Relaxed surfaces of RhOF (Pmmn)

Miller indices refer to the conventional cell with roughly a = 3.9 Å, b = 3.0 Å, c = 6.1 Å. A slab's termination, or an adsorbate's site, needn't be the most stable one. Unless it was free, the lattice is the bulk crystal's, which may come from another functional.

A (001) slab (6 F, 6 O and 6 Rh atoms), relaxed in r2SCAN+rVV10:
18
Lattice="3.0892 0 0 0 4.0187 0 0 0 29.7645" pbc="T T F"
F 0.772 1.005 7.216
Rh 2.317 1.005 8.517
O 2.317 3.014 8.927
O 0.772 1.005 9.823
Rh 0.772 3.014 10.237
F 2.317 3.014 11.541
F 0.772 1.005 12.717
Rh 2.317 1.005 14.021
O 2.317 3.014 14.438
O 0.772 1.005 15.327
Rh 0.772 3.014 15.744
F 2.317 3.014 17.048
F 0.772 1.005 18.224
Rh 2.317 1.005 19.528
O 2.317 3.014 19.942
O 0.772 1.005 20.838
Rh 0.772 3.014 21.248
F 2.317 3.014 22.549

A (001) slab (8 F, 8 O and 8 Rh atoms), relaxed in r2SCAN+rVV10 with the first 10 atoms held:
24
Lattice="3.0892 0 0 0 4.0187 0 0 0 35.3097" pbc="T T F"
Rh 2.317 1.005 14.019
O 2.317 3.014 14.439
O 0.772 1.005 15.325
Rh 0.772 3.014 15.746
F 2.317 3.014 17.049
F 0.772 1.005 18.26
Rh 2.317 1.005 19.564
O 2.317 3.014 19.985
O 0.772 1.005 20.87
Rh 0.772 3.014 21.291
F 0.772 1.005 7.215
Rh 2.317 1.005 8.516
O 2.317 3.014 8.926
O 0.772 1.005 9.822
Rh 0.772 3.014 10.236
F 2.317 3.014 11.54
F 0.772 1.005 12.715
F 2.317 3.014 22.594
F 0.772 1.005 23.77
Rh 2.317 1.005 25.074
O 2.317 3.014 25.488
O 0.772 1.005 26.384
Rh 0.772 3.014 26.793
F 2.317 3.014 28.095
